Relaxed point defects in Ti6C5 (C2/m)

Each is one defect in a periodic cell, named by the atoms that it adds and removes. Nearby atoms may have rearranged, and its site needn't be the most stable one. Unless it was free, the lattice is the bulk crystal's, which may come from another functional.

Si in place of one Ti atom (C40SiTi47), relaxed in r2SCAN:
88
Lattice="3.572 0 -10.0083 -10.6329 0 -0.0057 3.5305 9.1807 5.007" pbc="T T T"
C 3.57 0 -10.003
Ti -3.427 0 -8.828
Ti 1.879 0 -8.842
Ti -6.234 1.599 -8.774
Ti -0.914 1.612 -8.782
C -2.634 1.532 -7.511
C 2.703 1.476 -7.473
C -5.302 3.047 -7.507
C 0.029 3.057 -7.507
Ti -1.847 0 -6.19
Ti -4.365 1.601 -6.241
Ti 0.963 1.612 -6.239
Ti -1.705 2.977 -6.236
Ti 3.614 2.966 -6.231
Ti -4.507 4.587 -6.189
Ti 0.81 4.591 -6.188
Ti -1.703 6.204 -6.228
Ti 3.613 6.197 -6.235
Si -7.244 0 -6.126
C -8.818 0 -5.026
C -3.535 0 -5.01
C -6.214 1.479 -5.042
C -0.869 1.527 -5.007
C -3.535 3.055 -5.009
C 1.792 3.054 -5.009
C -6.186 4.587 -5.007
C -0.873 4.591 -5.006
C -3.532 6.123 -4.999
C 1.786 6.117 -5.004
C 4.446 7.65 -5.003
C -0.869 7.653 -5.006
Ti -5.203 0 -3.817
Ti 0.136 0 -3.845
Ti -8.014 1.615 -3.776
Ti -2.697 1.612 -3.78
Ti -5.369 2.956 -3.793
Ti -0.04 2.98 -3.778
Ti -2.554 4.591 -3.822
Ti 2.764 4.588 -3.823
Ti -5.354 6.21 -3.775
Ti -0.042 6.205 -3.775
Ti -2.704 7.581 -3.767
Ti 2.616 7.569 -3.775
C -4.424 1.53 -2.508
C 0.895 1.531 -2.504
C -7.081 3.057 -2.509
C -1.765 3.061 -2.504
C -1.772 6.134 -2.5
C 3.559 6.124 -2.5
C 0.897 7.649 -2.504
C -4.4 7.705 -2.472
Ti -8.951 0 -1.185
Ti -3.638 0 -1.185
Ti -6.148 1.612 -1.231
Ti -0.828 1.613 -1.231
Ti -3.489 2.983 -1.233
Ti 1.827 2.977 -1.221
Ti -6.292 4.59 -1.187
Ti -0.976 4.594 -1.182
Ti -3.489 6.215 -1.23
Ti 1.825 6.204 -1.229
Ti -0.834 7.58 -1.234
Ti 4.493 7.568 -1.232
C -5.314 0 -0.004
C -7.972 1.528 -0.005
C -2.657 1.531 -0.002
C -5.316 3.063 -0.003
C -0.002 3.058 0.008
C -2.656 4.594 0
C 2.657 4.589 0.001
C -5.311 6.126 -0.007
C -0.004 6.126 -0.002
C -2.683 7.702 -0.035
C 2.662 7.653 0
Ti -7.145 2.976 1.227
Ti -1.823 2.97 1.232
Ti -4.339 4.592 1.178
Ti 0.976 4.589 1.185
Ti -7.142 6.201 1.223
Ti -1.838 6.225 1.214
Ti -4.484 7.565 1.231
Ti 0.833 7.568 1.227
C -3.551 6.124 2.498
C 1.765 6.12 2.503
C -6.208 7.65 2.497
C -0.894 7.651 2.499
Ti -2.618 7.569 3.776
Ti 2.702 7.568 3.776

Si in place of one C atom (C39SiTi48), relaxed in r2SCAN:
88
Lattice="3.572 0 -10.0083 -10.6329 0 -0.0057 3.5305 9.1807 5.007" pbc="T T T"
Ti -6.094 1.623 -8.895
Ti -3.413 0.002 -8.834
Ti -0.903 1.612 -8.78
C -2.635 1.53 -7.508
Si 2.682 1.499 -7.505
C -5.271 3.072 -7.512
C 0.002 3.072 -7.504
Ti -1.856 0.002 -6.182
Ti -4.367 1.612 -6.236
Ti -1.724 2.996 -6.235
Ti -4.482 4.595 -6.191
Ti 0.812 4.586 -6.185
Ti -1.698 6.198 -6.228
Ti 3.611 6.188 -6.242
Ti 0.824 1.623 -6.121
Ti 3.682 3.082 -6.13
C -6.172 1.531 -4.97
C -0.9 1.541 -4.974
C -3.525 3.063 -5.001
C 1.777 3.074 -4.971
C -6.165 4.608 -4.98
C -0.873 4.6 -4.999
C -3.521 6.121 -5.008
C 1.787 6.121 -5.001
C 4.437 7.623 -5.038
C -0.866 7.653 -5.005
Ti 5.362 9.079 -3.95
Ti -8.015 1.619 -3.766
Ti -2.7 1.616 -3.777
Ti -5.341 2.982 -3.758
Ti -0.046 3.004 -3.751
Ti -2.554 4.6 -3.822
Ti 2.761 4.604 -3.8
Ti -5.348 6.191 -3.772
Ti -0.041 6.206 -3.776
Ti -2.699 7.584 -3.775
Ti 2.615 7.564 -3.779
C -4.421 1.529 -2.504
C 0.896 1.534 -2.501
C -7.073 3.066 -2.499
C -1.768 3.066 -2.509
C -1.76 6.131 -2.505
C 3.552 6.131 -2.497
C -4.42 7.634 -2.504
C 0.896 7.656 -2.501
Ti -3.5 2.982 -1.25
Ti 1.838 3.004 -1.251
Ti -6.142 1.616 -1.231
Ti -0.826 1.619 -1.242
Ti -6.287 4.6 -1.186
Ti -0.97 4.604 -1.202
Ti -3.493 6.191 -1.235
Ti 1.833 6.206 -1.226
Ti -0.823 7.564 -1.223
Ti 4.491 7.584 -1.227
Ti -3.57 9.079 -1.053
C -7.941 1.541 -0.034
C -2.67 1.531 -0.038
C -5.316 3.063 -0.007
C 0.014 3.074 -0.031
C -2.676 4.608 -0.028
C 2.665 4.6 -0.003
C -5.32 6.121 0
C 0.005 6.121 -0.001
C -2.645 7.623 0.036
C 2.658 7.653 0.003
C -5.316 9.171 0.04
C 0.004 9.18 0.004
Ti -1.89 3.082 1.127
Ti -7.117 2.996 1.227
Ti -4.359 4.596 1.183
Ti 0.98 4.586 1.182
Ti -7.143 6.198 1.221
Ti -1.819 6.188 1.24
Ti -4.493 7.553 1.25
Ti 0.836 7.566 1.229
Ti -1.668 9.179 1.204
Ti 3.628 9.175 1.206
C -3.55 6.118 2.508
C 1.77 6.118 2.498
C -6.207 7.64 2.5
C -0.89 7.639 2.503
Ti -2.616 7.566 3.777
Ti 2.713 7.553 3.757
Ti -5.408 9.175 3.8
Ti -0.113 9.179 3.802
C -1.784 9.18 5.002
C 3.536 9.171 4.966
